Relaxed structures from a DFT study of B on Si's site at the coherent twin boundary on (111) in Si (Fd-3m)

They can include metastable forms, forms that only their symmetry keeps from distorting, and reference structures, such as a clean host or a free molecule. Many lattices were held, and may come from another functional. Learned potentials proposed many of the starting structures, and made any amorphous part.

A periodic cell with the fault and a point defect at one site (1 B and 287 Si atoms, charge -1), relaxed in r2SCAN:
288
Lattice="11.54 -6.6626 0 0 13.3252 0 0 0 37.7229" pbc="T T T"
Si 5.77 -3.33 0.002
Si 9.619 -3.332 0.002
Si 0.003 0.001 0.002
Si 3.847 0.02 0.038
Si 7.691 0.001 0.002
Si 1.941 3.321 0.038
Si 5.753 3.321 0.038
Si 9.615 3.33 0.002
Si 0.001 6.661 0.002
Si 3.847 6.659 0.002
Si 7.693 6.661 0.002
Si 1.924 9.995 0.002
Si 5.769 -3.329 2.357
Si 9.62 -3.333 2.356
Si 0.008 0.004 2.357
Si 7.685 0.004 2.357
Si 3.847 0.056 2.404
Si 1.972 3.302 2.404
Si 5.721 3.302 2.404
Si 9.613 3.33 2.357
Si 0.002 6.659 2.357
Si 3.847 6.652 2.357
Si 7.691 6.659 2.356
Si 1.924 9.997 2.356
Si 7.693 -4.442 3.133
Si 1.936 -1.106 3.139
Si 5.758 -1.106 3.138
Si 9.611 -1.108 3.131
Si 0.01 2.229 3.138
Si 7.684 2.229 3.139
Si 1.921 5.539 3.139
Si 5.773 5.539 3.139
Si 9.622 5.555 3.131
Si 0 8.883 3.133
Si 3.847 8.877 3.131
Si 3.847 2.221 3.401
Si 7.692 -4.443 5.487
Si 9.613 -1.109 5.486
Si 1.95 -1.042 5.491
Si 5.743 -1.042 5.491
Si 0.072 2.209 5.491
B 3.847 2.22 5.483
Si 7.621 2.209 5.491
Si 1.969 5.494 5.491
Si 5.723 5.494 5.491
Si 9.62 5.553 5.486
Si 0 8.883 5.487
Si 3.846 8.88 5.486
Si 3.847 -2.215 6.248
Si 2.142 1.237 6.17
Si 5.551 1.236 6.17
Si 3.846 4.188 6.17
Si 0.005 4.438 6.248
Si 7.688 4.438 6.248
Si 9.651 -5.541 6.253
Si 7.666 -2.197 6.253
Si 9.582 1.121 6.253
Si 1.93 7.737 6.253
Si 5.762 7.737 6.253
Si 0.027 11.128 6.253
Si 1.95 1.126 8.54
Si 5.742 1.126 8.54
Si 3.846 4.409 8.541
Si 9.621 -5.552 8.604
Si 3.846 -2.212 8.602
Si 7.69 -2.217 8.604
Si 9.611 1.11 8.604
Si 0.007 4.437 8.602
Si 7.685 4.437 8.602
Si 1.925 7.768 8.604
Si 5.767 7.768 8.604
Si 0.002 11.108 8.604
Si 9.617 -3.328 9.387
Si 0.026 0.015 9.359
Si 3.846 0.013 9.386
Si 7.666 0.015 9.359
Si 11.537 -0.004 9.387
Si 1.934 3.324 9.387
Si 5.758 3.324 9.387
Si 9.615 3.335 9.387
Si 3.846 6.631 9.359
Si 7.695 6.659 9.387
Si 1.927 9.993 9.387
Si 5.765 9.993 9.387
Si 0.01 0.006 11.742
Si 7.682 0.006 11.742
Si 3.846 6.65 11.743
Si 9.615 -3.329 11.762
Si 3.846 0.001 11.76
Si 11.537 -0.001 11.762
Si 1.924 3.33 11.76
Si 5.768 3.33 11.76
Si 9.617 3.333 11.762
Si 7.695 6.662 11.762
Si 1.924 9.992 11.762
Si 5.768 9.992 11.762
Si 9.622 -5.554 12.544
Si 7.69 -2.215 12.544
Si 9.61 1.109 12.544
Si 1.926 7.768 12.544
Si 5.765 7.768 12.544
Si 0.001 11.11 12.544
Si 3.846 -2.22 12.551
Si 1.925 1.111 12.553
Si 5.767 1.111 12.553
Si 0 4.44 12.551
Si 3.846 4.438 12.553
Si 7.691 4.441 12.551
Si 9.619 -5.553 14.901
Si 3.846 -2.221 14.906
Si 7.692 -2.218 14.901
Si 1.923 1.11 14.907
Si 5.77 1.11 14.907
Si 9.613 1.109 14.901
Si -0.001 4.441 14.906
Si 3.846 4.441 14.907
Si 7.693 4.441 14.906
Si 1.925 7.771 14.901
Si 5.767 7.771 14.901
Si 0 11.107 14.901
Si 7.693 -4.442 15.684
Si 1.923 -1.111 15.693
Si 5.769 -1.111 15.693
Si 9.616 -1.111 15.692
Si -0.001 2.221 15.694
Si 3.846 2.22 15.694
Si 7.692 2.22 15.693
Si 1.923 5.552 15.694
Si 5.769 5.552 15.694
Si 9.616 5.552 15.692
Si -0.001 8.883 15.684
Si 3.846 8.882 15.692
Si 7.693 -4.442 18.044
Si 9.616 -1.11 18.049
Si 9.617 5.552 18.049
Si 0 8.883 18.044
Si 3.846 8.883 18.049
Si 1.923 -1.111 18.05
Si 5.77 -1.111 18.05
Si -0.001 2.221 18.05
Si 3.846 2.221 18.051
Si 7.693 2.221 18.05
Si 1.923 5.552 18.05
Si 5.77 5.552 18.05
Si 5.77 -3.332 18.837
Si 9.615 -3.332 18.837
Si 0 0 18.839
Si 3.846 -0.001 18.838
Si 7.693 0 18.839
Si 1.923 3.331 18.838
Si 5.77 3.331 18.838
Si 9.617 3.331 18.837
Si -0.001 6.663 18.837
Si 3.846 6.662 18.839
Si 7.693 6.663 18.837
Si 1.922 9.993 18.837
Si 5.77 -3.332 21.195
Si 9.616 -3.332 21.195
Si 0 0 21.196
Si 3.847 0 21.196
Si 7.693 0 21.196
Si 1.923 3.331 21.196
Si 5.77 3.331 21.196
Si 9.617 3.331 21.194
Si 0 6.663 21.195
Si 3.847 6.662 21.196
Si 7.693 6.663 21.195
Si 1.923 9.993 21.194
Si 9.616 -5.552 21.984
Si 3.846 -2.222 21.983
Si 7.693 -2.221 21.984
Si 1.923 1.11 21.984
Si 5.77 1.11 21.984
Si 9.616 1.11 21.984
Si -0.001 4.442 21.983
Si 3.846 4.441 21.984
Si 7.693 4.442 21.983
Si 1.923 7.773 21.984
Si 5.77 7.773 21.984
Si 0 11.104 21.984
Si 9.617 -5.552 24.341
Si 3.847 -2.221 24.341
Si 7.693 -2.221 24.341
Si 1.923 1.11 24.341
Si 5.77 1.11 24.341
Si 9.617 1.11 24.341
Si 0 4.442 24.341
Si 3.847 4.442 24.341
Si 7.694 4.442 24.341
Si 1.923 7.773 24.341
Si 5.77 7.773 24.341
Si 0 11.104 24.341
Si 7.693 -4.442 25.13
Si 1.923 -1.111 25.13
Si 5.77 -1.111 25.13
Si 9.616 -1.111 25.129
Si 0 2.22 25.129
Si 3.847 2.221 25.129
Si 7.693 2.22 25.13
Si 1.923 5.552 25.129
Si 5.77 5.552 25.129
Si 9.617 5.552 25.129
Si 0 8.883 25.13
Si 3.847 8.883 25.129
Si 7.694 -4.442 27.485
Si 1.923 -1.11 27.485
Si 5.771 -1.11 27.485
Si 9.617 -1.111 27.485
Si 0 2.22 27.485
Si 3.847 2.221 27.484
Si 7.694 2.22 27.485
Si 1.924 5.552 27.485
Si 5.77 5.552 27.485
Si 9.617 5.552 27.485
Si 0 8.883 27.485
Si 3.847 8.883 27.485
Si 5.77 -3.331 28.276
Si 9.617 -3.331 28.276
Si 0 -0.001 28.278
Si 3.847 0 28.275
Si 7.694 -0.001 28.278
Si 1.923 3.331 28.275
Si 5.77 3.331 28.275
Si 9.617 3.331 28.276
Si 0 6.662 28.276
Si 3.847 6.663 28.278
Si 7.694 6.662 28.276
Si 1.924 9.994 28.276
Si 5.77 -3.331 30.652
Si 9.617 -3.332 30.652
Si 3.847 0 30.651
Si 7.695 -0.001 30.655
Si 1.924 3.331 30.651
Si 5.77 3.331 30.651
Si 9.616 3.331 30.652
Si 0.001 6.662 30.652
Si 3.847 6.664 30.655
Si 7.693 6.662 30.652
Si 1.924 9.994 30.652
Si -0.001 13.324 30.655
Si 7.694 -4.442 31.442
Si 1.924 -1.11 31.444
Si 5.77 -1.11 31.444
Si 9.62 -1.112 31.447
Si 0.001 2.221 31.444
Si 3.847 2.221 31.441
Si 7.693 2.221 31.444
Si 1.924 5.552 31.444
Si 5.771 5.552 31.444
Si 9.615 5.551 31.447
Si 0.001 8.883 31.442
Si 3.847 8.886 31.447
Si 7.694 -4.442 33.797
Si 1.924 -1.109 33.799
Si 5.77 -1.109 33.799
Si 9.622 -1.114 33.803
Si 0.002 2.22 33.799
Si 3.847 2.22 33.796
Si 7.692 2.22 33.799
Si 9.612 5.549 33.804
Si 1.924 5.55 33.799
Si 5.769 5.55 33.799
Si 0 8.883 33.797
Si 3.847 8.888 33.803
Si 9.617 -5.553 34.584
Si 3.847 -2.214 34.597
Si 7.694 -2.221 34.584
Si 1.925 1.111 34.587
Si 5.769 1.111 34.587
Si 9.617 1.11 34.584
Si 0.006 4.438 34.596
Si 3.847 4.439 34.587
Si 7.687 4.438 34.597
Si 1.924 7.773 34.584
Si 5.77 7.773 34.584
Si 0 11.104 34.584
Si 7.694 -2.22 36.939
Si 1.928 1.113 36.944
Si 5.765 1.113 36.944
Si 9.616 1.109 36.94
Si 3.847 4.436 36.944
Si 1.925 7.773 36.939
Si 5.769 7.773 36.939
Si 9.617 7.771 36.939
Si -0.001 11.105 36.94
Si 3.847 -2.205 36.958
Si 0.015 4.433 36.958
Si 7.679 4.433 36.958

A periodic cell with the fault and a point defect at one site (1 B and 287 Si atoms, charge -1), relaxed in r2SCAN:
288
Lattice="11.54 -6.6626 0 0 13.3252 0 0 0 37.7229" pbc="T T T"
Si 5.767 -3.327 -0.001
Si 9.621 -3.33 -0.001
Si 0.007 0.005 -0.001
Si 7.685 0.005 0
Si 9.611 3.332 -0.001
Si 0.002 6.659 -0.001
Si 3.846 6.654 0
Si 7.691 6.659 -0.001
Si 1.925 9.999 -0.001
Si 3.846 0.032 0.063
Si 1.951 3.316 0.063
Si 5.742 3.316 0.064
Si 5.762 -3.296 2.352
Si 9.651 -3.342 2.352
Si 0.005 0.004 2.356
Si 7.687 0.004 2.356
Si 3.846 0.254 2.435
Si 2.143 3.205 2.435
Si 5.551 3.205 2.435
Si 9.582 3.321 2.352
Si 0.026 6.639 2.352
Si 7.667 6.639 2.352
Si 3.846 6.656 2.356
Si 1.93 10.029 2.352
Si 7.693 -4.441 3.119
Si 1.969 -1.053 3.114
Si 5.723 -1.053 3.113
Si 9.619 -1.111 3.119
Si 0.073 2.233 3.113
B 3.847 2.221 3.123
Si 7.62 2.232 3.114
Si 1.95 5.484 3.114
Si 5.743 5.484 3.114
Si 9.614 5.551 3.119
Si 0 8.884 3.119
Si 3.846 8.887 3.119
Si 3.847 2.221 5.205
Si 7.693 -4.442 5.472
Si 1.921 -1.098 5.466
Si 5.772 -1.098 5.466
Si 9.621 -1.113 5.474
Si 0.01 2.212 5.466
Si 7.684 2.212 5.466
Si 1.935 5.548 5.466
Si 5.758 5.548 5.466
Si 9.612 5.549 5.474
Si 0 8.883 5.473
Si 3.846 8.889 5.474
Si 9.62 -5.551 6.248
Si 3.847 -2.211 6.246
Si 7.69 -2.218 6.248
Si 1.972 1.139 6.2
Si 5.722 1.138 6.2
Si 9.613 1.111 6.248
Si 0.008 4.437 6.246
Si 3.847 4.386 6.2
Si 7.686 4.437 6.246
Si 1.924 7.769 6.248
Si 5.769 7.769 6.248
Si 0.003 11.107 6.248
Si 9.618 -5.553 8.601
Si 3.847 -2.218 8.599
Si 7.692 -2.221 8.601
Si 1.941 1.12 8.565
Si 5.753 1.12 8.565
Si 9.615 1.11 8.601
Si 0.002 4.439 8.6
Si 3.846 4.421 8.565
Si 7.69 4.439 8.6
Si 1.923 7.771 8.601
Si 5.769 7.771 8.601
Si 0.001 11.105 8.601
Si 9.617 -3.33 9.389
Si 0.015 0.008 9.37
Si 3.847 0.005 9.384
Si 7.679 0.008 9.371
Si 1.928 3.328 9.384
Si 5.766 3.328 9.384
Si 9.616 3.332 9.389
Si 3.847 6.645 9.371
Si -0.001 6.66 9.389
Si 7.695 6.66 9.389
Si 1.926 9.993 9.389
Si 5.768 9.993 9.389
Si 9.617 -3.332 11.763
Si 0.006 0.002 11.751
Si 3.847 0.001 11.76
Si 7.688 0.002 11.751
Si 1.925 3.329 11.76
Si 5.768 3.329 11.76
Si 9.617 3.331 11.764
Si -0.001 6.661 11.764
Si 3.847 6.655 11.751
Si 7.694 6.661 11.764
Si 1.924 9.993 11.763
Si 5.77 9.993 11.763
Si 9.62 -5.554 12.549
Si 7.693 -2.219 12.549
Si 9.613 1.108 12.549
Si 1.926 7.77 12.549
Si 5.767 7.77 12.55
Si 0.001 11.107 12.549
Si 3.847 -2.22 12.552
Si 1.924 1.11 12.553
Si 5.769 1.11 12.553
Si 0.002 4.44 12.553
Si 3.846 4.439 12.553
Si 7.692 4.44 12.553
Si 9.619 -5.554 14.905
Si 3.847 -2.221 14.907
Si 7.693 -2.22 14.905
Si 1.924 1.11 14.908
Si 5.77 1.11 14.908
Si 9.615 1.109 14.905
Si 0.001 4.44 14.908
Si 3.847 4.441 14.908
Si 7.693 4.44 14.908
Si 1.925 7.771 14.905
Si 5.769 7.771 14.905
Si 0 11.105 14.905
Si 7.693 -4.443 15.691
Si 1.923 -1.111 15.696
Si 5.77 -1.111 15.696
Si 9.617 -1.112 15.695
Si 0 2.22 15.696
Si 3.847 2.22 15.696
Si 7.693 2.22 15.696
Si 1.924 5.551 15.696
Si 5.77 5.551 15.696
Si 9.616 5.551 15.695
Si 0 8.882 15.691
Si 3.847 8.883 15.695
Si 7.694 -4.442 18.049
Si 0 8.883 18.049
Si 1.923 -1.111 18.053
Si 5.77 -1.111 18.053
Si 9.617 -1.111 18.052
Si 0 2.22 18.053
Si 3.847 2.22 18.053
Si 7.694 2.22 18.053
Si 1.924 5.552 18.053
Si 5.77 5.552 18.053
Si 9.617 5.551 18.052
Si 3.847 8.883 18.052
Si 5.77 -3.332 18.84
Si 9.616 -3.332 18.84
Si 0 -0.001 18.841
Si 3.847 -0.001 18.841
Si 7.693 -0.001 18.841
Si 1.923 3.331 18.841
Si 5.77 3.331 18.841
Si 9.617 3.33 18.84
Si 0 6.662 18.84
Si 3.847 6.662 18.841
Si 7.693 6.662 18.84
Si 1.923 9.993 18.84
Si 5.77 -3.332 21.198
Si 9.617 -3.332 21.198
Si 0 -0.001 21.199
Si 3.847 -0.001 21.199
Si 7.694 -0.001 21.199
Si 1.924 3.331 21.199
Si 5.77 3.331 21.199
Si 9.617 3.331 21.198
Si 0 6.662 21.198
Si 3.847 6.662 21.199
Si 7.694 6.662 21.198
Si 1.923 9.993 21.198
Si 9.617 -5.553 21.987
Si 3.847 -2.221 21.987
Si 7.693 -2.221 21.987
Si 1.923 1.11 21.987
Si 5.77 1.11 21.987
Si 9.617 1.11 21.987
Si 0 4.441 21.987
Si 3.847 4.441 21.988
Si 7.693 4.441 21.987
Si 1.923 7.773 21.987
Si 5.77 7.773 21.987
Si 0 11.104 21.987
Si 9.617 -5.552 24.344
Si 3.847 -2.221 24.345
Si 7.694 -2.221 24.344
Si 1.924 1.11 24.345
Si 5.77 1.11 24.345
Si 9.617 1.11 24.344
Si 0 4.441 24.345
Si 3.847 4.442 24.345
Si 7.693 4.441 24.345
Si 1.923 7.773 24.344
Si 5.77 7.773 24.344
Si 0 11.104 24.344
Si 7.693 -4.442 25.133
Si 1.923 -1.111 25.133
Si 5.77 -1.111 25.133
Si 9.616 -1.111 25.132
Si 0 2.22 25.133
Si 3.847 2.221 25.133
Si 7.693 2.22 25.133
Si 1.924 5.552 25.133
Si 5.77 5.552 25.133
Si 9.617 5.552 25.133
Si 0 8.883 25.133
Si 3.847 8.883 25.133
Si 7.694 -4.442 27.488
Si 1.923 -1.11 27.489
Si 5.771 -1.11 27.489
Si 9.617 -1.11 27.488
Si 0 2.22 27.489
Si 3.847 2.221 27.488
Si 7.694 2.22 27.489
Si 1.924 5.553 27.489
Si 5.77 5.553 27.489
Si 9.617 5.553 27.488
Si 0 8.884 27.488
Si 3.847 8.883 27.488
Si 5.77 -3.331 28.279
Si 9.617 -3.331 28.279
Si -0.001 0 28.283
Si 3.847 0 28.279
Si 7.694 0 28.283
Si 1.923 3.332 28.279
Si 5.77 3.332 28.279
Si 9.617 3.332 28.279
Si 0 6.663 28.279
Si 3.847 6.664 28.283
Si 7.694 6.663 28.279
Si 1.924 9.994 28.279
Si 5.77 -3.331 30.655
Si 9.617 -3.331 30.655
Si 3.846 0 30.654
Si 7.695 -0.001 30.66
Si 1.923 3.332 30.654
Si 5.77 3.332 30.654
Si 9.616 3.332 30.655
Si 0 6.663 30.655
Si 3.846 6.665 30.66
Si 7.693 6.663 30.655
Si 11.538 6.662 30.66
Si 1.923 9.995 30.655
Si 7.693 -4.441 31.445
Si 1.924 -1.11 31.447
Si 5.769 -1.11 31.447
Si 0 2.222 31.447
Si 3.847 2.221 31.444
Si 7.693 2.222 31.447
Si 1.923 5.552 31.447
Si 5.771 5.552 31.447
Si 0 8.884 31.445
Si 9.62 -1.112 31.452
Si 9.613 5.551 31.452
Si 3.847 8.888 31.452
Si 7.693 -4.441 33.8
Si 1.923 -1.108 33.802
Si 5.769 -1.108 33.802
Si 9.625 -1.115 33.81
Si 0.002 2.221 33.802
Si 3.846 2.221 33.797
Si 7.69 2.221 33.802
Si 9.607 5.548 33.811
Si 1.924 5.551 33.802
Si 5.768 5.551 33.802
Si -0.001 8.884 33.8
Si 3.846 8.894 33.811
Si 9.616 -5.553 34.586
Si 3.846 -2.208 34.606
Si 7.694 -2.22 34.586
Si 1.924 1.112 34.588
Si 5.768 1.112 34.588
Si 9.616 1.11 34.586
Si 0.011 4.436 34.606
Si 3.846 4.441 34.588
Si 7.682 4.436 34.606
Si 11.538 4.443 34.586
Si 1.924 7.775 34.586
Si 5.769 7.774 34.586
Si 9.618 -5.554 36.942
Si 7.695 -2.218 36.942
Si 1.934 1.118 36.943
Si 5.758 1.118 36.943
Si 9.614 1.108 36.942
Si 3.846 4.429 36.943
Si 11.538 4.445 36.942
Si 1.926 7.774 36.942
Si 5.767 7.774 36.942
Si 3.846 -2.19 36.97
Si 0.026 4.427 36.97
Si 7.666 4.427 36.97

A periodic cell with the fault and a point defect at one site (1 B and 287 Si atoms, charge -1), relaxed in r2SCAN:
288
Lattice="11.54 -6.6626 0 0 13.3252 0 0 0 37.7229" pbc="T T T"
Si 0.001 0 2.064
Si 5.775 -3.335 2.334
Si 9.629 -3.336 2.326
Si 3.837 -0.009 2.326
Si 7.693 0 2.332
Si 1.912 3.327 2.326
Si 5.765 3.328 2.334
Si 9.614 3.344 2.326
Si 0 6.668 2.334
Si 3.846 6.662 2.332
Si 7.703 6.654 2.326
Si 1.926 10.006 2.326
Si 7.702 -4.447 3.107
Si 1.875 -1.083 3.06
Si 5.767 -1.11 3.108
Si 9.618 -1.114 3.108
Si 0.001 2.164 3.06
Si 3.839 2.216 3.107
Si 7.696 2.223 3.108
Si 1.922 5.548 3.108
Si 5.774 5.553 3.108
Si 9.666 5.58 3.059
Si 0 8.893 3.107
Si 3.844 8.886 3.108
Si 1.906 -1.102 5.426
Si 0 2.2 5.426
Si 9.634 5.561 5.426
Si 7.696 -4.445 5.462
Si 5.769 -1.111 5.463
Si 9.617 -1.113 5.463
Si 3.844 2.218 5.462
Si 7.694 2.221 5.463
Si 1.923 5.55 5.463
Si 5.771 5.551 5.463
Si 0 8.886 5.462
Si 3.846 8.883 5.463
Si 9.622 -5.556 6.242
Si 3.832 -2.214 6.229
Si 7.693 -2.223 6.247
Si 1.919 1.106 6.242
Si 5.77 1.111 6.247
Si 9.618 1.109 6.247
Si 0 4.424 6.228
Si 3.848 4.439 6.247
Si 7.708 4.45 6.228
Si 1.922 7.772 6.247
Si 5.771 7.773 6.247
Si 0 11.109 6.242
Si 7.693 -2.223 8.601
Si 1.922 1.108 8.597
Si 5.77 1.109 8.601
Si 9.617 1.109 8.601
Si 0 4.433 8.589
Si 3.847 4.44 8.601
Si 7.699 4.444 8.589
Si 1.923 7.772 8.601
Si 5.77 7.772 8.601
Si 9.618 7.771 8.597
Si 0 11.105 8.597
Si 3.841 11.106 8.589
Si 5.766 -3.33 9.385
Si 9.617 -3.334 9.389
Si 0 -0.001 9.392
Si 3.845 -0.001 9.389
Si 7.694 -0.001 9.391
Si 1.923 3.328 9.389
Si 5.775 3.333 9.385
Si 9.618 3.332 9.389
Si 0 6.656 9.385
Si 3.847 6.661 9.391
Si 7.695 6.662 9.389
Si 1.922 9.994 9.389
Si 5.768 -3.331 11.763
Si 9.617 -3.333 11.765
Si 0 -0.001 11.768
Si 3.846 -0.001 11.765
Si 7.693 -0.001 11.767
Si 1.923 3.33 11.765
Si 5.772 3.331 11.763
Si 9.617 3.331 11.765
Si 0 6.659 11.763
Si 3.847 6.662 11.767
Si 7.694 6.661 11.765
Si 1.923 9.994 11.765
Si 9.616 -5.553 12.558
Si 3.846 -2.222 12.558
Si 7.693 -2.223 12.556
Si 1.923 1.109 12.558
Si 5.77 1.11 12.556
Si 9.617 1.109 12.556
Si 0 4.44 12.558
Si 3.847 4.44 12.556
Si 7.694 4.441 12.558
Si 1.922 7.772 12.556
Si 5.77 7.773 12.556
Si 0 11.103 12.558
Si 9.617 -5.553 14.913
Si 3.847 -2.221 14.913
Si 7.693 -2.222 14.911
Si 1.924 1.11 14.913
Si 5.77 1.11 14.912
Si 9.617 1.11 14.911
Si 0 4.441 14.913
Si 3.847 4.441 14.912
Si 7.694 4.441 14.913
Si 1.923 7.773 14.911
Si 5.77 7.773 14.912
Si 0 11.104 14.913
Si 7.693 -4.442 15.701
Si 1.923 -1.111 15.701
Si 5.77 -1.111 15.7
Si 9.616 -1.111 15.7
Si 0 2.22 15.701
Si 3.847 2.22 15.701
Si 7.694 2.22 15.7
Si 1.924 5.552 15.7
Si 5.77 5.552 15.7
Si 9.617 5.552 15.701
Si 0 8.883 15.701
Si 3.847 8.883 15.7
Si 7.694 -4.442 18.058
Si 1.924 -1.11 18.058
Si 5.77 -1.11 18.058
Si 9.617 -1.11 18.058
Si 0 2.221 18.058
Si 3.847 2.221 18.058
Si 7.694 2.221 18.058
Si 1.924 5.552 18.058
Si 5.77 5.552 18.058
Si 9.617 5.552 18.058
Si 0 8.884 18.058
Si 3.847 8.883 18.058
Si 5.77 -3.331 18.847
Si 9.617 -3.331 18.847
Si 0 0 18.847
Si 3.847 0 18.847
Si 7.694 0 18.847
Si 1.924 3.332 18.847
Si 5.77 3.331 18.847
Si 9.617 3.331 18.847
Si 0 6.663 18.847
Si 3.847 6.663 18.847
Si 7.693 6.663 18.847
Si 1.924 9.994 18.847
Si 5.771 -3.331 21.204
Si 9.617 -3.331 21.204
Si 0 0.001 21.204
Si 3.847 0.001 21.204
Si 7.694 0.001 21.204
Si 1.924 3.332 21.204
Si 5.77 3.332 21.205
Si 9.617 3.332 21.204
Si 0 6.663 21.204
Si 3.847 6.663 21.204
Si 7.694 6.663 21.204
Si 1.924 9.995 21.204
Si 9.617 -5.551 21.993
Si 3.847 -2.22 21.993
Si 7.694 -2.22 21.993
Si 1.924 1.111 21.993
Si 5.77 1.111 21.994
Si 9.617 1.111 21.994
Si 0 4.443 21.993
Si 3.847 4.443 21.994
Si 7.693 4.442 21.993
Si 1.924 7.774 21.994
Si 5.77 7.773 21.994
Si 0 11.105 21.993
Si 9.617 -5.551 24.35
Si 3.847 -2.22 24.35
Si 7.694 -2.219 24.351
Si 1.924 1.112 24.35
Si 5.771 1.111 24.351
Si 9.616 1.112 24.351
Si 0 4.443 24.35
Si 3.847 4.443 24.351
Si 7.694 4.443 24.35
Si 1.924 7.774 24.351
Si 5.77 7.774 24.351
Si 0 11.106 24.35
Si 7.694 -4.441 25.138
Si 1.924 -1.109 25.138
Si 5.77 -1.11 25.14
Si 9.618 -1.109 25.14
Si 0 2.223 25.138
Si 3.847 2.222 25.138
Si 7.693 2.223 25.14
Si 1.923 5.554 25.14
Si 5.77 5.552 25.14
Si 9.617 5.553 25.138
Si 0 8.885 25.138
Si 3.848 8.885 25.14
Si 7.694 -4.44 27.493
Si 1.924 -1.109 27.493
Si 5.771 -1.11 27.496
Si 9.619 -1.108 27.496
Si 0.001 2.223 27.493
Si 3.847 2.222 27.493
Si 7.693 2.223 27.496
Si 1.923 5.554 27.496
Si 5.771 5.552 27.496
Si 9.617 5.554 27.493
Si 0.001 8.886 27.493
Si 3.848 8.886 27.496
Si 5.773 -3.331 28.291
Si 9.617 -3.33 28.285
Si 0 0.002 28.282
Si 3.847 0.002 28.285
Si 7.694 0.002 28.284
Si 1.924 3.332 28.285
Si 5.767 3.331 28.291
Si 9.618 3.333 28.285
Si 0 6.668 28.291
Si 3.847 6.664 28.284
Si 7.694 6.665 28.285
Si 1.923 9.995 28.285
Si 5.779 -3.334 30.669
Si 9.619 -3.331 30.661
Si 0 0.002 30.656
Si 3.845 0.001 30.661
Si 7.694 0.002 30.659
Si 1.922 3.331 30.661
Si 5.762 3.328 30.67
Si 9.617 3.335 30.661
Si 0 6.674 30.669
Si 3.847 6.664 30.66
Si 7.696 6.663 30.661
Si 1.923 9.998 30.661
Si 5.771 -1.11 31.449
Si 9.618 -1.108 31.448
Si 7.693 2.223 31.449
Si 1.923 5.554 31.449
Si 5.77 5.553 31.449
Si 3.848 8.886 31.449
Si 7.705 -4.446 31.468
Si 1.922 -1.108 31.45
Si 0 2.221 31.451
Si 3.836 2.216 31.468
Si 9.619 5.555 31.45
Si 0.001 8.898 31.468
Si 7.72 -4.456 33.831
Si 1.911 -1.102 33.804
Si 5.769 -1.112 33.802
Si 9.62 -1.109 33.802
Si 0 2.208 33.804
Si 3.82 2.207 33.831
Si 7.692 2.225 33.803
Si 1.921 5.553 33.802
Si 5.772 5.551 33.802
Si 9.628 5.56 33.804
Si 0 8.915 33.831
Si 3.848 8.887 33.802
Si 9.644 -5.567 34.647
Si 3.839 -2.215 34.583
Si 7.696 -2.224 34.582
Si 1.896 1.096 34.648
Si 5.766 1.112 34.582
Si 9.619 1.115 34.582
Si 0 4.434 34.582
Si 3.845 4.439 34.582
Si 7.701 4.447 34.583
Si 1.921 7.778 34.582
Si 5.775 7.775 34.582
Si 0 11.137 34.646
Si 3.841 -2.217 36.939
Si 7.72 -2.245 36.935
Si 5.736 1.1 36.935
Si 9.624 1.146 36.934
Si 0 4.436 36.939
Si 3.821 4.418 36.935
Si 7.699 4.446 36.939
Si 1.916 7.808 36.934
Si 5.804 7.763 36.935
Si 9.836 -5.678 37.018
Si 1.704 0.984 37.019
Si 0 11.358 37.017
Si 9.644 -3.4 37.696
Si 5.773 -3.332 37.702
B 0 0 37.706
Si 3.774 0.012 37.696
Si 7.694 0 37.701
Si 1.897 3.263 37.696
Si 5.768 3.33 37.702
Si 9.663 3.389 37.696
Si 0 6.666 37.702
Si 3.847 6.663 37.701
Si 7.767 6.675 37.696
Si 1.877 10.051 37.696
